Relaxed structures from a DFT study of rutile TiO2; (111) film strained 25% of the way to the lattice of SnO2

They can include metastable forms, forms that only their symmetry keeps from distorting, and reference structures, such as a clean host or a free molecule. Many lattices were held, and may come from another functional. Learned potentials proposed many of the starting structures, and made any amorphous part.

A crystal, started in the rutile structure (TiO2), relaxed in PBEsol while clamped as a (111) film:
{"group": "Cm", "cell": {"a": 6.542, "b": 6.558, "c": 2.943, "beta": 91.3}, "sites": [["O", "2a", 0.1971, 0.5, 0.9901], ["O", "2a", 0.3064, 0, 0.9828], ["O", "4b", 0.0013, 0.1954, 0.4869], ["Ti", "2a", 0.4963, 0.5, 0.0145], ["Ti", "2a", 0.4975, 0, 0.5133]]}

A crystal, started in the rutile structure (TiO2), relaxed in PBEsol while clamped as a (111) film:
{"group": "Cc", "cell": {"a": 13.328, "b": 6.558, "c": 6.537, "beta": 118.01}, "sites": [["O", "4a", 0.1228, 0.056, 0.3714], ["O", "4a", 0.1237, 0.4455, 0.3721], ["O", "4a", 0.2469, 0.2487, 0.1899], ["O", "4a", 0.2489, 0.2496, 0.8018], ["O", "4a", 0.3729, 0.4453, 0.6213], ["O", "4a", 0.373, 0.0555, 0.6216], ["O", "4a", 0.4968, 0.2501, 0.4399], ["O", "4a", 0.4989, 0.2497, 0.0519], ["Ti", "4a", 0.001, 0.2643, 0.2553], ["Ti", "4a", 0.1273, 0.2367, 0.8799], ["Ti", "4a", 0.2511, 0.2519, 0.5055], ["Ti", "4a", 0.3772, 0.2593, 0.13]]}

A crystal, started in the rutile structure (16 O and 8 Ti atoms), loosely relaxed in PBEsol while clamped as a (111) film:
24
Lattice="4.6259 4.6258 -0.1313 4.6371 -4.6371 0 -4.6203 0.0169 -5.8175" pbc="T T T"
O 3.742 0.914 -4.507
Ti 2.272 2.422 -4.506
O 0.909 3.749 -4.505
Ti 2.388 -2.395 -4.438
O 0.917 -0.888 -4.442
O -0.888 0.917 -4.439
O 1.43 -3.205 -2.954
O 3.232 -1.403 -2.983
Ti 0.047 -0.087 -2.967
Ti 4.608 0.11 -3.033
O 1.42 1.426 -3.027
O 3.226 3.227 -3.045
O 5.541 -0.899 -1.564
O 3.737 0.91 -1.559
Ti 2.227 2.298 -1.562
O 3.743 -3.723 -1.498
Ti 2.423 -2.282 -1.504
O 0.913 -0.892 -1.493
Ti 9.182 -0.039 -0.16
Ti 4.725 0.038 -0.096
O 1.415 1.421 -0.081
O 6.052 1.413 -0.144
O 3.219 3.218 -0.105
O 3.223 -1.407 -0.033

A crystal, started in the rutile structure (TiO2), relaxed in PBEsol while clamped as a (111) film:
{"group": "C2", "cell": {"a": 13.332, "b": 6.558, "c": 6.543, "beta": 118.07}, "sites": [["O", "4c", 0.0009, 0.7481, 0.8061], ["O", "4c", 0.0014, 0.2479, 0.3064], ["O", "4c", 0.125, 0.9423, 0.6254], ["O", "4c", 0.1251, 0.0534, 0.1249], ["O", "4c", 0.1253, 0.5531, 0.6251], ["O", "4c", 0.1254, 0.4429, 0.1252], ["O", "4c", 0.2486, 0.2475, 0.9434], ["O", "4c", 0.249, 0.7484, 0.4433], ["Ti", "2a", 0, 0.2637, 0], ["Ti", "2b", 0, 0.7321, 0.5], ["Ti", "4c", 0.1247, 0.7607, 0.1149], ["Ti", "4c", 0.1249, 0.2354, 0.6342], ["Ti", "4c", 0.2499, 0.2481, 0.2646]]}

A crystal, started in the rutile structure (TiO2), relaxed in r2SCAN+rVV10 while clamped as a (111) film:
{"group": "C2", "cell": {"a": 13.37, "b": 6.54, "c": 6.523, "beta": 117.96}, "sites": [["O", "4c", 0.001, 0.7481, 0.8059], ["O", "4c", 0.0011, 0.2478, 0.306], ["O", "4c", 0.1251, 0.9427, 0.6253], ["O", "4c", 0.1251, 0.0531, 0.1251], ["O", "4c", 0.1251, 0.5528, 0.625], ["O", "4c", 0.1252, 0.4432, 0.1251], ["O", "4c", 0.2488, 0.2477, 0.944], ["O", "4c", 0.249, 0.7483, 0.4438], ["Ti", "2a", 0, 0.2601, 0], ["Ti", "2b", 0, 0.7358, 0.5], ["Ti", "4c", 0.1249, 0.7574, 0.1189], ["Ti", "4c", 0.125, 0.2386, 0.6309], ["Ti", "4c", 0.2499, 0.2481, 0.2589]]}

A crystal, started in the rutile structure (TiO2), relaxed in LDA while clamped as a (111) film:
{"group": "C2/c", "cell": {"a": 13.218, "b": 6.498, "c": 6.479, "beta": 117.95}, "sites": [["O", "8f", 0.0014, 0.2501, 0.0559], ["O", "8f", 0.1249, 0.0549, 0.8749], ["O", "8f", 0.1252, 0.4457, 0.8751], ["O", "8f", 0.2486, 0.2498, 0.6941], ["Ti", "4c", 0.25, 0.25, 0], ["Ti", "4e", 0, 0.2569, 0.75], ["Ti", "8f", 0.125, 0.2447, 0.375]]}
